Relaxed structures from a DFT study of the bcc Mo(110) / 7.5 N atoms per nm² / CsCl-type NiAl(110) junction

They can include metastable forms and reference structures, such as a clean host or a free molecule. Learned potentials proposed many of the starting structures, and made any amorphous part.

The stack (30 Al, 45 Mo, 5 N and 30 Ni atoms), relaxed in r2SCAN under constraints:
110
Lattice="8.3886 0 0 -2.7962 7.9089 0 0 0 33" pbc="T T F"
Mo 0.932 1.318 6.5
Mo 3.728 1.318 6.5
Mo 6.524 1.318 6.5
Mo 0 3.954 6.5
Mo 2.796 3.954 6.5
Mo 5.592 3.954 6.5
Mo -0.932 6.591 6.5
Mo 1.864 6.591 6.5
Mo 4.66 6.591 6.5
Mo 0 0 8.679
Mo 2.796 0 8.679
Mo 5.592 0 8.679
Mo -0.932 2.636 8.679
Mo 1.864 2.636 8.679
Mo 4.66 2.636 8.679
Mo -1.864 5.273 8.679
Mo 0.932 5.273 8.679
Mo 3.728 5.273 8.679
Mo 3.721 1.346 10.827
Mo 1.849 6.606 10.826
Mo 0.907 1.324 10.87
Mo 6.552 1.299 10.869
Mo 0.032 3.946 10.894
Mo 5.626 3.946 10.877
Mo 2.797 3.962 10.87
Mo -0.934 6.568 10.891
Mo 4.67 6.584 10.855
Mo 2.707 0.095 12.928
Mo 5.533 0.058 12.981
Mo 4.714 2.641 13.025
Mo 3.684 5.286 12.975
Mo -0.831 2.538 13.141
Mo 1.963 2.647 13.097
Mo -1.777 5.158 13.134
Mo 0.964 5.308 13.111
Mo 5.582 7.761 13.126
N 4.904 4.384 14.335
N 3.941 6.9 14.328
N 1.192 7.205 14.266
N -0.656 2.354 15.143
Mo 1.103 1.282 15.24
Mo 4.099 1.122 15.362
Mo 3.217 3.663 15.357
Mo 0.267 4.114 15.379
Mo -0.588 6.741 15.355
Mo 6.83 0.611 15.556
Mo 6.01 3.253 15.556
Mo 5.361 6.021 15.568
Mo 2.345 6.236 15.585
N 1.869 4.54 16.547
Al 2.402 0.485 17.604
Ni 3.823 2.443 17.738
Al 1.414 3.02 17.737
Al 0.507 5.748 17.727
Ni 1.915 7.754 17.693
Ni 0.037 1.051 17.805
Ni -0.922 3.805 17.85
Al 5.167 4.449 17.791
Ni -1.797 6.436 17.836
Al 4.206 7.034 17.805
Al 6.096 1.788 17.864
Ni 2.88 5.049 18.023
Al 4.227 1.116 19.813
Ni 1.892 1.741 19.773
Al -0.421 2.438 19.838
Ni 0.951 4.412 19.799
Ni 4.666 5.722 19.844
Ni 0.012 7.07 19.776
Ni 6.575 0.468 19.872
Ni 5.64 3.107 19.867
Al 3.296 3.706 19.897
Al -1.368 5.09 19.869
Al 2.339 6.425 19.876
Al -2.304 7.7 19.866
Al 2.359 0.458 21.882
Ni 0.032 1.115 21.916
Al 6.093 1.779 21.909
Ni 3.765 2.424 21.92
Al 1.429 3.088 21.882
Ni -0.897 3.755 21.903
Al 5.154 4.415 21.914
Ni 2.815 5.068 21.924
Al 0.491 5.737 21.884
Ni -1.844 6.392 21.922
Al 4.218 7.046 21.912
Ni 1.886 7.718 21.91
Ni 6.559 0.46 23.957
Al 4.229 1.119 23.957
Ni 1.899 1.779 23.957
Al -0.432 2.438 23.957
Ni 5.627 3.097 23.957
Al 3.297 3.756 23.957
Ni 0.967 4.415 23.957
Al -1.364 5.074 23.957
Ni 4.695 5.733 23.957
Al 2.365 6.392 23.957
Ni 0.034 7.051 23.957
Al -2.296 7.71 23.957
Al 2.365 0.46 26.012
Ni 0.034 1.119 26.012
Al 6.093 1.779 26.012
Ni 3.763 2.438 26.012
Al 1.433 3.097 26.012
Ni -0.898 3.756 26.012
Al 5.161 4.415 26.012
Ni 2.831 5.074 26.012
Al 0.5 5.733 26.012
Ni -1.83 6.392 26.012
Al 4.229 7.051 26.012
Ni 1.899 7.71 26.012

The stack (30 Al, 45 Mo, 5 N and 30 Ni atoms), relaxed in r2SCAN under constraints:
110
Lattice="8.3886 0 0 -2.7962 7.9089 0 0 0 33" pbc="T T F"
Mo 0.932 1.318 6.5
Mo 3.728 1.318 6.5
Mo 6.524 1.318 6.5
Mo 0 3.954 6.5
Mo 2.796 3.954 6.5
Mo 5.592 3.954 6.5
Mo -0.932 6.591 6.5
Mo 1.864 6.591 6.5
Mo 4.66 6.591 6.5
Mo 0 0 8.679
Mo 2.796 0 8.679
Mo 5.592 0 8.679
Mo -0.932 2.636 8.679
Mo 1.864 2.636 8.679
Mo 4.66 2.636 8.679
Mo -1.864 5.273 8.679
Mo 0.932 5.273 8.679
Mo 3.728 5.273 8.679
Mo 6.528 1.3 10.847
Mo 0.006 3.97 10.848
Mo 4.649 6.57 10.845
Mo 0.935 1.325 10.855
Mo 3.721 1.316 10.863
Mo 5.595 3.94 10.87
Mo 2.792 3.954 10.866
Mo -0.943 6.589 10.878
Mo 1.859 6.592 10.853
Mo 4.645 2.614 13.036
Mo -0.936 2.672 13.019
Mo 3.741 5.255 13.043
Mo 2.768 7.879 13.015
Mo 5.593 7.9 13.049
Mo 2.817 0.037 13.068
Mo 1.892 2.67 13.051
Mo 0.92 5.312 13.068
Mo 6.495 5.289 13.055
N 8.313 0.012 15.046
N 7.393 2.671 15.02
Mo 5.647 3.801 15.213
Mo 6.438 0.962 15.261
Mo 3.777 1.293 15.314
Mo 0.821 1.762 15.341
Mo 2.828 3.945 15.303
Mo -0.057 4.383 15.315
Mo 4.517 6.24 15.327
Mo 1.868 6.587 15.308
Mo -1.105 6.888 15.312
N 2.355 2.297 16.504
N 1.433 4.937 16.514
N 0.44 7.548 16.491
Al 5.699 2.134 17.637
Al 1.946 0.718 17.728
Al 1.036 3.373 17.746
Al 4.768 4.718 17.651
Al 0.105 6.013 17.733
Al 3.838 7.398 17.709
Ni -0.398 1.434 17.822
Ni -1.322 4.096 17.775
Ni -2.264 6.66 17.799
Ni 4.367 0.149 17.919
Ni 2.537 5.417 17.932
Ni 3.428 2.745 17.969
Al 0.078 0.099 19.804
Ni 6.139 0.781 19.768
Ni 1.476 2.07 19.814
Al -0.854 2.751 19.8
Ni 5.206 3.399 19.761
Ni 0.544 4.719 19.797
Al -1.785 5.372 19.816
Ni 4.28 6.028 19.774
Ni -0.389 7.343 19.799
Al 3.813 1.413 19.902
Al 2.879 4.057 19.896
Al 1.953 6.701 19.884
Ni 4.269 0.098 21.922
Al 1.929 0.751 21.88
Ni -0.399 1.418 21.861
Al 5.667 2.08 21.869
Ni 3.327 2.733 21.924
Al 0.995 3.395 21.878
Ni -1.338 4.051 21.868
Al 4.733 4.712 21.871
Ni 2.402 5.376 21.915
Al 0.066 6.028 21.879
Ni -2.27 6.685 21.868
Al 3.804 7.354 21.867
Al 0.073 0.1 23.936
Ni 6.131 0.759 23.936
Al 3.801 1.418 23.936
Ni 1.471 2.077 23.936
Al -0.859 2.736 23.936
Ni 5.199 3.395 23.936
Al 2.869 4.054 23.936
Ni 0.539 4.713 23.936
Al -1.791 5.373 23.936
Ni 4.267 6.032 23.936
Al 1.937 6.691 23.936
Ni -0.393 7.35 23.936
Ni 4.267 0.1 25.991
Al 1.937 0.759 25.991
Ni -0.393 1.418 25.991
Al 5.665 2.077 25.991
Ni 3.335 2.736 25.991
Al 1.005 3.395 25.991
Ni -1.325 4.054 25.991
Al 4.733 4.713 25.991
Ni 2.403 5.373 25.991
Al 0.073 6.032 25.991
Ni -2.257 6.691 25.991
Al 3.801 7.35 25.991

The stack (30 Al, 45 Mo, 5 N and 30 Ni atoms), relaxed in r2SCAN under constraints:
110
Lattice="8.3886 0 0 -2.7962 7.9089 0 0 0 33" pbc="T T F"
Mo 0.932 1.318 6.5
Mo 3.728 1.318 6.5
Mo 6.524 1.318 6.5
Mo 0 3.954 6.5
Mo 2.796 3.954 6.5
Mo 5.592 3.954 6.5
Mo -0.932 6.591 6.5
Mo 1.864 6.591 6.5
Mo 4.66 6.591 6.5
Mo 0 0 8.679
Mo 2.796 0 8.679
Mo 5.592 0 8.679
Mo -0.932 2.636 8.679
Mo 1.864 2.636 8.679
Mo 4.66 2.636 8.679
Mo -1.864 5.273 8.679
Mo 0.932 5.273 8.679
Mo 3.728 5.273 8.679
Mo 0.93 1.316 10.85
Mo 3.745 1.305 10.878
Mo 6.526 1.316 10.861
Mo 2.8 3.944 10.869
Mo -0.015 3.962 10.854
Mo 5.573 3.951 10.862
Mo -0.939 6.594 10.859
Mo 1.868 6.586 10.856
Mo 4.637 6.588 10.88
Mo -0.008 0.026 13.038
Mo 2.797 0.002 13.007
Mo 7.417 2.636 13.02
Mo 1.863 2.652 13.015
Mo 4.66 2.653 13.041
Mo 0.942 5.276 13.008
Mo 3.695 5.272 13.077
Mo 6.476 5.301 13.061
Mo 5.587 0.002 13.161
Mo -0.992 6.55 15.149
Mo 0.961 1.249 15.152
Mo 3.689 1.303 15.192
Mo 2.821 3.826 15.197
Mo -0.049 3.938 15.162
N 5.47 0.045 15.252
Mo 5.522 4.155 15.332
Mo 4.507 6.819 15.314
Mo 6.542 1.732 15.369
Mo 1.613 6.282 15.384
N -2.259 7.543 16.449
N -0.275 2.314 16.51
N -1.293 4.94 16.496
N 1.429 4.531 16.553
Al 4.615 2.573 17.5
Al 3.735 5.225 17.551
Al 2.735 7.873 17.554
Ni 3.226 0.581 17.834
Al 0.884 1.239 17.817
Al -0.031 3.898 17.81
Al -0.999 6.516 17.811
Ni 2.356 3.211 17.861
Ni 6.904 1.899 18.013
Ni 5.994 4.497 18.015
Ni 1.384 5.953 17.978
Ni 5.017 7.189 17.987
Ni 4.189 3.889 19.718
Ni 3.248 6.538 19.749
Ni 5.125 1.272 19.763
Ni 0.455 2.587 19.826
Ni -0.468 5.212 19.842
Ni -1.415 7.85 19.825
Al 2.797 1.918 19.856
Al 1.875 4.55 19.899
Al 5.57 5.871 19.947
Al 0.92 7.221 19.909
Al 7.44 0.601 19.965
Al 6.51 3.239 19.975
Ni 3.274 0.621 21.936
Al 0.94 1.268 21.926
Al 4.659 2.589 21.9
Ni 2.343 3.241 21.935
Al 0.012 3.905 21.932
Al 3.73 5.217 21.897
Ni 1.412 5.884 21.946
Al -0.924 6.544 21.93
Al 2.797 7.857 21.903
Ni 6.993 1.927 21.989
Ni 6.067 4.568 21.982
Ni 5.132 7.196 21.978
Al 7.459 0.607 23.991
Ni 5.128 1.267 23.991
Al 2.798 1.926 23.991
Ni 0.468 2.585 23.991
Al 6.527 3.244 23.991
Ni 4.196 3.903 23.991
Al 1.866 4.562 23.991
Ni -0.464 5.221 23.991
Al 5.594 5.88 23.991
Ni 3.264 6.539 23.991
Al 0.934 7.198 23.991
Ni -1.396 7.857 23.991
Ni 3.264 0.607 26.046
Al 0.934 1.267 26.046
Ni 6.993 1.926 26.046
Al 4.662 2.585 26.046
Ni 2.332 3.244 26.046
Al 0.002 3.903 26.046
Ni 6.06 4.562 26.046
Al 3.73 5.221 26.046
Ni 1.4 5.88 26.046
Al -0.93 6.539 26.046
Ni 5.128 7.198 26.046
Al 2.798 7.857 26.046

The stack (30 Al, 45 Mo, 5 N and 30 Ni atoms), relaxed in r2SCAN under constraints:
110
Lattice="8.3886 0 0 -2.7962 7.9089 0 0 0 33" pbc="T T F"
Mo 0.932 1.318 6.5
Mo 3.728 1.318 6.5
Mo 6.524 1.318 6.5
Mo 0 3.954 6.5
Mo 2.796 3.954 6.5
Mo 5.592 3.954 6.5
Mo -0.932 6.591 6.5
Mo 1.864 6.591 6.5
Mo 4.66 6.591 6.5
Mo 0 0 8.679
Mo 2.796 0 8.679
Mo 5.592 0 8.679
Mo -0.932 2.636 8.679
Mo 1.864 2.636 8.679
Mo 4.66 2.636 8.679
Mo -1.864 5.273 8.679
Mo 0.932 5.273 8.679
Mo 3.728 5.273 8.679
Mo 0.915 1.338 10.829
Mo -0.011 3.967 10.838
Mo 3.74 1.314 10.854
Mo 6.528 1.295 10.902
Mo 2.812 3.942 10.879
Mo 5.568 3.965 10.859
Mo -0.924 6.597 10.852
Mo 1.896 6.578 10.879
Mo 4.676 6.587 10.88
Mo 2.777 0.022 12.968
Mo 1.823 2.683 12.99
Mo 7.346 2.74 12.967
Mo -1.811 5.307 13.024
Mo 0.055 0.028 13.112
Mo 4.642 2.492 13.101
Mo 0.967 5.283 13.063
Mo 2.887 7.774 13.125
Mo 3.827 5.185 13.154
N 3.079 1.616 14.306
N 0.288 1.93 14.254
N 1.141 6.956 14.351
N 4.031 4.979 15.167
Mo 5.828 4.053 15.297
Mo -0.643 6.332 15.323
Mo 6.854 1.377 15.358
Mo 0.477 3.672 15.399
Mo 4.928 6.811 15.377
Mo 1.415 0.927 15.55
Mo 4.371 0.649 15.596
Mo 3.159 3.206 15.573
Mo 2.271 5.831 15.589
N -1.02 4.637 16.433
Ni 7.117 3.066 17.595
Ni 6.145 5.666 17.629
Ni 8.029 0.432 17.662
Al 5.711 1.105 17.826
Ni 3.314 1.684 17.763
Al 1.057 2.389 17.768
Al 4.7 3.661 17.811
Ni 2.382 4.363 17.842
Al 0.207 5.11 17.842
Al 3.794 6.371 17.812
Ni 1.455 7.081 17.8
Al -0.85 7.654 17.837
Al 7.561 1.753 19.773
Ni 0.571 3.727 19.823
Al 6.624 4.373 19.794
Ni 4.301 5.026 19.842
Ni -0.379 6.353 19.837
Al 5.681 7.01 19.786
Al 3.829 0.434 19.863
Ni 1.488 1.079 19.852
Ni 5.23 2.412 19.875
Al 2.893 3.048 19.857
Al 1.979 5.717 19.871
Ni 3.381 7.693 19.853
Ni 8.031 0.43 21.876
Al 5.702 1.089 21.898
Ni 3.36 1.745 21.919
Al 1.029 2.405 21.89
Ni 7.103 3.066 21.866
Al 4.766 3.726 21.898
Ni 2.426 4.379 21.921
Al 0.1 5.041 21.889
Ni 6.165 5.701 21.868
Al 3.838 6.359 21.892
Ni 1.501 7.019 21.916
Al -0.833 7.673 21.894
Al 3.829 0.427 23.943
Ni 1.499 1.086 23.943
Al 7.558 1.745 23.943
Ni 5.227 2.404 23.943
Al 2.897 3.063 23.943
Ni 0.567 3.722 23.943
Al 6.625 4.381 23.943
Ni 4.295 5.04 23.943
Al 1.965 5.699 23.943
Ni -0.365 6.359 23.943
Al 5.693 7.018 23.943
Ni 3.363 7.677 23.943
Ni 8.024 0.427 25.998
Al 5.693 1.086 25.998
Ni 3.363 1.745 25.998
Al 1.033 2.404 25.998
Ni 7.091 3.063 25.998
Al 4.761 3.722 25.998
Ni 2.431 4.381 25.998
Al 0.101 5.04 25.998
Ni 6.159 5.699 25.998
Al 3.829 6.359 25.998
Ni 1.499 7.018 25.998
Al -0.831 7.677 25.998

The stack (30 Al, 44 Mo, 5 N and 30 Ni atoms), relaxed in r2SCAN under constraints:
109
Lattice="8.3886 0 0 -2.7962 7.9089 0 0 0 33" pbc="T T F"
Mo 0.932 1.318 6.5
Mo 3.728 1.318 6.5
Mo 6.524 1.318 6.5
Mo 0 3.954 6.5
Mo 2.796 3.954 6.5
Mo 5.592 3.954 6.5
Mo -0.932 6.591 6.5
Mo 1.864 6.591 6.5
Mo 4.66 6.591 6.5
Mo 0 0 8.679
Mo 2.796 0 8.679
Mo 5.592 0 8.679
Mo -0.932 2.636 8.679
Mo 1.864 2.636 8.679
Mo 4.66 2.636 8.679
Mo -1.864 5.273 8.679
Mo 0.932 5.273 8.679
Mo 3.728 5.273 8.679
Mo 0.926 1.321 10.84
Mo 3.736 1.299 10.833
Mo -0.008 3.963 10.814
Mo 6.533 1.297 10.898
Mo 2.806 3.974 10.852
Mo 5.578 3.959 10.855
Mo -0.91 6.583 10.864
Mo 1.913 6.589 10.9
Mo 4.68 6.598 10.914
Mo 2.854 0.002 13.015
Mo 4.564 2.525 12.997
Mo 7.339 2.647 12.987
Mo 1.82 2.695 12.961
Mo -1.769 5.259 13.039
Mo 1.012 5.297 13.042
Mo -2.681 7.857 13.133
Mo 3.866 5.198 13.182
Mo 2.916 7.825 13.301
N 0.376 1.847 14.224
N 3.052 1.626 14.26
N 5.891 1.85 14.347
N 1.164 6.932 14.394
N 4.063 4.912 15.189
Mo 5.846 3.895 15.265
Mo -0.634 6.184 15.334
Mo 0.599 3.7 15.369
Mo 1.584 0.81 15.549
Mo 3.141 3.143 15.533
Mo 5.025 6.679 15.456
Mo 7.36 1.34 15.571
Mo 2.296 5.845 15.563
Ni 6.947 2.859 17.617
Ni 6.043 5.461 17.643
Al 5.509 0.878 17.708
Ni 3.181 1.562 17.722
Al 0.882 2.235 17.706
Al -0.053 4.87 17.692
Ni 7.902 0.244 17.771
Al 4.619 3.513 17.764
Ni 2.239 4.217 17.77
Al 3.698 6.192 17.828
Ni 1.329 6.846 17.766
Al -0.993 7.443 17.799
Al 3.664 0.237 19.799
Ni 1.331 0.9 19.815
Al 7.395 1.568 19.772
Ni 5.054 2.198 19.799
Al 2.734 2.867 19.798
Ni 0.415 3.541 19.77
Al 6.469 4.176 19.751
Ni 4.14 4.835 19.808
Al 1.811 5.523 19.809
Ni -0.521 6.146 19.798
Al 5.542 6.81 19.796
Ni 3.21 7.508 19.826
Al 0.872 2.219 21.849
Ni 6.94 2.877 21.835
Al -0.052 4.844 21.849
Ni 6.014 5.502 21.842
Ni 7.871 0.241 21.86
Al 5.536 0.9 21.856
Ni 3.195 1.551 21.864
Al 4.609 3.528 21.851
Ni 2.277 4.19 21.871
Al 3.679 6.167 21.854
Ni 1.341 6.825 21.866
Al -0.989 7.482 21.851
Al 3.677 0.236 23.904
Ni 1.346 0.895 23.904
Al 7.405 1.555 23.904
Ni 5.075 2.214 23.904
Al 2.744 2.873 23.904
Ni 0.414 3.532 23.904
Al 6.473 4.191 23.904
Ni 4.143 4.85 23.904
Al 1.812 5.509 23.904
Ni -0.518 6.168 23.904
Al 5.541 6.827 23.904
Ni 3.21 7.486 23.904
Ni 7.871 0.236 25.958
Al 5.541 0.895 25.958
Ni 3.21 1.555 25.958
Al 0.88 2.214 25.958
Ni 6.939 2.873 25.958
Al 4.609 3.532 25.958
Ni 2.278 4.191 25.958
Al -0.052 4.85 25.958
Ni 6.007 5.509 25.958
Al 3.677 6.168 25.958
Ni 1.346 6.827 25.958
Al -0.984 7.486 25.958

The stack (29 Al, 45 Mo, 5 N and 29 Ni atoms), relaxed in r2SCAN under constraints:
108
Lattice="8.3886 0 0 -2.7962 7.9089 0 0 0 33" pbc="T T F"
Mo 0.932 1.318 6.5
Mo 3.728 1.318 6.5
Mo 6.524 1.318 6.5
Mo 0 3.954 6.5
Mo 2.796 3.954 6.5
Mo 5.592 3.954 6.5
Mo -0.932 6.591 6.5
Mo 1.864 6.591 6.5
Mo 4.66 6.591 6.5
Mo 0 0 8.679
Mo 2.796 0 8.679
Mo 5.592 0 8.679
Mo -0.932 2.636 8.679
Mo 1.864 2.636 8.679
Mo 4.66 2.636 8.679
Mo -1.864 5.273 8.679
Mo 0.932 5.273 8.679
Mo 3.728 5.273 8.679
Mo 6.527 1.298 10.848
Mo 0.004 3.97 10.849
Mo 4.651 6.567 10.846
Mo 0.934 1.323 10.851
Mo 3.724 1.317 10.866
Mo 5.593 3.94 10.87
Mo 2.792 3.953 10.867
Mo -0.941 6.588 10.874
Mo 1.86 6.591 10.853
Mo 4.647 2.61 13.043
Mo -0.937 2.676 13.016
Mo 1.883 2.673 13.043
Mo 3.737 5.251 13.045
Mo 2.779 7.874 13.017
Mo 5.587 7.894 13.036
Mo 2.82 0.032 13.065
Mo 0.921 5.317 13.074
Mo 6.495 5.283 13.061
N 7.374 2.66 15.017
N 5.525 7.905 15.041
Mo 6.446 0.931 15.272
Mo 3.781 1.255 15.313
Mo 0.82 1.748 15.328
Mo 5.602 3.759 15.254
Mo 2.803 3.943 15.298
Mo -0.051 4.368 15.292
Mo 4.519 6.241 15.334
Mo 1.88 6.556 15.344
Mo -1.076 6.893 15.284
N 2.358 2.274 16.473
N 0.479 7.526 16.534
N 1.44 4.927 16.574
Al 5.665 1.868 17.634
Al 4.524 4.846 17.617
Ni 3.657 7.279 17.573
Al 2.075 0.642 17.668
Ni -0.378 1.316 17.739
Al 1.039 3.378 17.679
Ni -1.435 4.082 17.655
Al 0.187 5.979 17.652
Ni -2.284 6.64 17.705
Ni 3.48 2.73 17.844
Ni 5.21 3.372 19.606
Al 2.035 6.69 19.609
Al 0.13 0.07 19.692
Ni 6.22 0.729 19.749
Al 3.875 1.352 19.75
Ni 1.543 2.056 19.692
Al -0.824 2.728 19.659
Al 2.899 4.07 19.749
Al -1.772 5.338 19.697
Ni 4.317 6.045 19.731
Ni 0.56 4.719 19.752
Ni -0.333 7.279 19.75
Ni -0.343 1.403 21.746
Al 5.715 2.066 21.746
Ni -1.272 4.029 21.739
Al 4.787 4.687 21.747
Ni -2.199 6.669 21.747
Ni 4.334 0.065 21.758
Al 1.992 0.739 21.766
Ni 3.386 2.715 21.778
Al 1.057 3.373 21.765
Ni 2.458 5.371 21.756
Al 0.128 6.006 21.791
Al 3.862 7.332 21.78
Al 0.129 0.08 23.814
Ni 6.188 0.739 23.814
Al 3.857 1.398 23.814
Ni 1.527 2.057 23.814
Al -0.803 2.716 23.814
Ni 5.255 3.375 23.814
Al 2.925 4.034 23.814
Ni 0.595 4.693 23.814
Al -1.735 5.352 23.814
Ni 4.323 6.011 23.814
Al 1.993 6.67 23.814
Ni -0.337 7.329 23.814
Ni 4.323 0.08 25.869
Al 1.993 0.739 25.869
Ni -0.337 1.398 25.869
Al 5.721 2.057 25.869
Ni 3.391 2.716 25.869
Al 1.061 3.375 25.869
Ni -1.269 4.034 25.869
Al 4.789 4.693 25.869
Ni 2.459 5.352 25.869
Al 0.129 6.011 25.869
Ni -2.201 6.67 25.869
Al 3.857 7.329 25.869

One of the parted halves (45 Mo and 5 N atoms), relaxed in r2SCAN with the first 18 atoms held:
50
Lattice="8.3886 0 0 -2.7962 7.9089 0 0 0 33" pbc="T T F"
Mo 0.932 1.318 6.5
Mo 3.728 1.318 6.5
Mo 6.524 1.318 6.5
Mo 0 3.954 6.5
Mo 2.796 3.954 6.5
Mo 5.592 3.954 6.5
Mo -0.932 6.591 6.5
Mo 1.864 6.591 6.5
Mo 4.66 6.591 6.5
Mo 0 0 8.679
Mo 2.796 0 8.679
Mo 5.592 0 8.679
Mo -0.932 2.636 8.679
Mo 1.864 2.636 8.679
Mo 4.66 2.636 8.679
Mo -1.864 5.273 8.679
Mo 0.932 5.273 8.679
Mo 3.728 5.273 8.679
Mo 0.927 1.322 10.828
Mo -0.939 6.581 10.838
Mo 3.748 1.313 10.854
Mo 6.509 1.321 10.884
Mo 5.599 3.938 10.874
Mo -0.006 3.966 10.86
Mo 2.798 3.969 10.879
Mo 1.865 6.596 10.878
Mo 4.641 6.577 10.86
Mo 0.024 0.025 13.018
Mo 1.886 2.606 12.981
Mo 3.739 5.261 13.011
Mo -0.005 7.905 13.029
Mo -0.931 2.666 13.072
Mo 4.646 2.658 13.086
Mo 0.934 5.271 13.099
Mo 6.471 5.294 13.064
Mo 2.798 7.905 13.121
Mo 0.083 3.916 15.11
Mo 3.537 0.969 15.245
Mo 0.862 1.353 15.169
Mo 6.381 1.56 15.17
Mo 2.75 3.658 15.153
Mo 4.71 6.939 15.211
Mo 2.055 6.327 15.253
Mo -0.881 6.535 15.335
N 4.618 2.627 15.351
Mo 5.575 4.393 15.402
N 3.752 5.291 15.829
N 7.793 0.651 16.235
N -1.208 4.818 16.33
N 0.696 7.243 16.286

One of the parted halves (45 Mo and 5 N atoms), relaxed in r2SCAN with the first 18 atoms held:
50
Lattice="8.3886 0 0 -2.7962 7.9089 0 0 0 33" pbc="T T F"
Mo 0.932 1.318 6.5
Mo 3.728 1.318 6.5
Mo 6.524 1.318 6.5
Mo 0 3.954 6.5
Mo 2.796 3.954 6.5
Mo 5.592 3.954 6.5
Mo -0.932 6.591 6.5
Mo 1.864 6.591 6.5
Mo 4.66 6.591 6.5
Mo 0 0 8.679
Mo 2.796 0 8.679
Mo 5.592 0 8.679
Mo -0.932 2.636 8.679
Mo 1.864 2.636 8.679
Mo 4.66 2.636 8.679
Mo -1.864 5.273 8.679
Mo 0.932 5.273 8.679
Mo 3.728 5.273 8.679
Mo -0.926 6.599 10.837
Mo 4.656 6.595 10.828
Mo 0.938 1.341 10.86
Mo 3.745 1.317 10.874
Mo 6.518 1.333 10.885
Mo 2.784 3.948 10.879
Mo 5.604 3.935 10.854
Mo -0.004 3.954 10.878
Mo 1.853 6.594 10.86
Mo 1.877 2.629 13.009
Mo -1.861 5.28 13.028
Mo 3.763 5.262 12.982
Mo 5.574 7.876 13.017
Mo 2.757 0.044 13.064
Mo -0.928 2.635 13.12
Mo 4.633 2.644 13.086
Mo 0.934 5.272 13.1
Mo 2.767 7.897 13.071
Mo 1.928 6.525 15.111
Mo 0.62 1.154 15.208
Mo 6.249 1.374 15.169
Mo 3.061 4.098 15.155
Mo 5.857 4.252 15.245
Mo 4.603 6.646 15.169
Mo 0.311 3.865 15.253
Mo -0.861 6.561 15.333
Mo 3.311 1.188 15.401
N 4.656 2.68 15.352
N 1.854 2.608 15.823
N 7.576 0.346 16.234
N -1.006 4.837 16.286
N 0.649 7.444 16.331

One of the parted halves (30 Al and 30 Ni atoms), relaxed in r2SCAN with the first 24 atoms held:
60
Lattice="8.3886 0 0 -2.7962 7.9089 0 0 0 33" pbc="T T F"
Al 3.848 0.321 23.945
Ni 1.518 0.98 23.945
Al 7.576 1.639 23.945
Ni 5.246 2.298 23.945
Al 2.916 2.957 23.945
Ni 0.585 3.616 23.945
Al 6.644 4.276 23.945
Ni 4.314 4.935 23.945
Al 1.984 5.594 23.945
Ni -0.347 6.253 23.945
Al 5.712 6.912 23.945
Ni 3.382 7.571 23.945
Ni 8.042 0.321 26
Al 5.712 0.98 26
Ni 3.382 1.639 26
Al 1.051 2.298 26
Ni 7.11 2.957 26
Al 4.78 3.616 26
Ni 2.45 4.276 26
Al 0.119 4.935 26
Ni 6.178 5.594 26
Al 3.848 6.253 26
Ni 1.518 6.912 26
Al -0.813 7.571 26
Al 5.714 0.981 17.684
Al 1.053 2.301 17.683
Al 4.781 3.617 17.682
Al 0.121 4.937 17.682
Al 3.849 6.255 17.681
Al -0.81 7.572 17.682
Ni 8.044 0.323 17.902
Ni 3.384 1.641 17.903
Ni 7.112 2.96 17.903
Ni 2.451 4.277 17.9
Ni 6.179 5.595 17.9
Ni 1.521 6.915 17.903
Al 3.851 0.323 19.842
Al 7.58 1.641 19.839
Al 2.918 2.96 19.84
Al 6.646 4.278 19.839
Al 1.985 5.596 19.84
Al 5.715 6.913 19.84
Ni 1.521 0.982 19.857
Ni 5.249 2.299 19.856
Ni 0.588 3.618 19.854
Ni 4.314 4.937 19.855
Ni -0.345 6.256 19.857
Ni 3.386 7.573 19.856
Ni 8.043 0.321 21.89
Al 5.713 0.981 21.897
Ni 3.383 1.642 21.891
Al 1.052 2.299 21.896
Ni 7.112 2.958 21.887
Al 4.781 3.619 21.897
Ni 2.449 4.277 21.892
Al 0.121 4.936 21.896
Ni 6.182 5.595 21.892
Al 3.85 6.252 21.896
Ni 1.52 6.914 21.894
Al -0.811 7.573 21.897
